Relaxed structures from a DFT study of acetic acid adsorbed on hydroxylated monoclinic HfO2(-111), with 2.3 terminal OH, 2.3 bridging OH and 2.3 H2O per nm²

They can include metastable forms and reference structures, such as a clean host or a free molecule. Learned potentials proposed many of the starting structures, and made any amorphous part.

A slab (H24Hf36O84), relaxed in r2SCAN+rVV10 with the first 54 atoms held:
144
Lattice="11.8704 0 0 -4.9449 11.0328 0 0 0 28" pbc="T T F"
H 5.781 0.335 5.001
H 0.175 4.016 5.002
H 6.436 7.677 5
H 2.74 1.61 5.149
H 3.403 8.965 5.148
O 3.085 2.509 5.249
H 2.27 3.106 5.204
H 9.008 5.277 5.155
O -2.521 6.178 5.25
H 8.532 6.772 5.204
O 3.746 9.864 5.249
H 2.93 10.46 5.204
O 6.57 0.337 5.549
O 0.965 4.016 5.55
O 7.226 7.679 5.548
H 7.351 2.435 5.778
H 1.745 6.111 5.779
H -3.86 9.795 5.774
O 7.866 3.129 6.224
O 2.26 6.805 6.224
O -3.345 10.486 6.223
O 10.631 0.476 6.784
O 5.026 4.154 6.785
O -0.58 7.831 6.784
O 4.208 0.469 6.934
O -1.397 4.146 6.936
O 4.867 7.824 6.936
Hf 9.511 2.274 7.338
Hf 3.906 5.952 7.338
Hf -1.699 9.63 7.337
Hf 3.778 2.548 7.42
Hf -1.828 6.225 7.42
Hf 4.438 9.903 7.42
O 8.237 0.675 7.487
O 2.632 4.353 7.487
O -2.974 8.031 7.483
Hf 6.253 0.118 7.598
O 1.75 1.951 7.561
Hf 0.649 3.796 7.598
O 8.016 5.628 7.565
Hf 6.913 7.473 7.598
O 2.41 9.307 7.561
Hf 0.501 0.396 7.899
Hf 6.766 4.074 7.9
Hf 1.161 7.751 7.899
O 5.815 2.093 8.199
O 0.21 5.771 8.199
O 6.476 9.449 8.198
O -0.583 2.231 8.48
O 5.682 5.909 8.48
O 0.077 9.586 8.479
O 8.479 3.11 8.806
O 2.873 6.789 8.806
O -2.731 10.466 8.805
O 3.738 2.848 9.46
O -1.866 6.527 9.46
O 4.399 10.203 9.46
O 6.619 0.161 9.839
O 1.014 3.839 9.839
O 7.279 7.516 9.839
O 0.205 0.292 10.022
O 6.47 3.97 10.022
O 0.865 7.648 10.022
Hf 5.461 1.994 10.361
Hf -0.144 5.672 10.361
Hf 6.122 9.349 10.361
O 4.206 0.413 10.605
Hf -0.264 2.292 10.618
O -1.399 4.091 10.605
Hf 6.001 5.97 10.619
O 4.866 7.769 10.605
Hf 0.396 9.647 10.618
O 9.647 1.683 10.815
Hf 8.51 3.485 10.81
O 4.042 5.361 10.815
Hf 2.904 7.162 10.81
O -1.563 9.038 10.815
Hf -2.701 10.84 10.81
Hf 8.393 0.101 11.04
Hf 2.788 3.779 11.04
Hf -2.817 7.456 11.041
O 1.772 1.804 11.398
O 8.037 5.482 11.398
O 2.432 9.16 11.398
O 7.233 1.937 11.573
O 1.627 5.615 11.573
O -3.978 9.292 11.573
O 4.513 2.925 11.942
O -1.092 6.603 11.942
O 5.173 10.28 11.942
O -0.245 2.646 12.63
O 6.02 6.324 12.631
O 0.414 10 12.631
O 8.834 3.542 12.943
O 3.23 7.22 12.943
O -2.376 10.897 12.943
O 8.038 -0.001 13.191
O 2.433 3.677 13.191
O -3.172 7.354 13.192
Hf 1.482 1.701 13.526
Hf 7.747 5.378 13.526
Hf 2.142 9.056 13.526
Hf 7.597 1.967 13.804
Hf 1.992 5.645 13.804
Hf -3.614 9.322 13.805
O 0.237 0.141 13.864
O 5.61 1.414 13.908
O 6.503 3.818 13.864
O 0.005 5.092 13.908
O 0.898 7.496 13.865
O 6.27 8.769 13.91
Hf 4.472 3.225 13.977
Hf -1.134 6.903 13.977
Hf 5.132 10.581 13.977
Hf -1.27 3.501 14.098
Hf 4.995 7.179 14.098
Hf -0.61 10.857 14.098
O 9.64 1.621 14.48
O 4.035 5.299 14.481
O -1.57 8.976 14.481
O 3.223 1.625 14.636
O 9.488 5.302 14.636
O 3.883 8.98 14.636
O 0.387 2.655 15.198
O 6.652 6.332 15.198
O 1.048 10.011 15.198
H 0.902 3.357 15.635
H 7.168 7.033 15.636
H 1.563 10.713 15.635
O 7.271 1.708 15.85
O 1.666 5.384 15.85
O -3.938 9.068 15.851
H 5.965 2.637 16.201
O 5.158 3.241 16.158
H 0.36 6.312 16.201
O -0.447 6.916 16.159
H 6.626 9.997 16.201
O 5.818 10.601 16.158
H 11.116 0.463 16.264
H 5.51 4.136 16.268
H -0.093 7.81 16.27
H 8.061 1.705 16.397
H 2.457 5.381 16.397
H -3.147 9.064 16.397
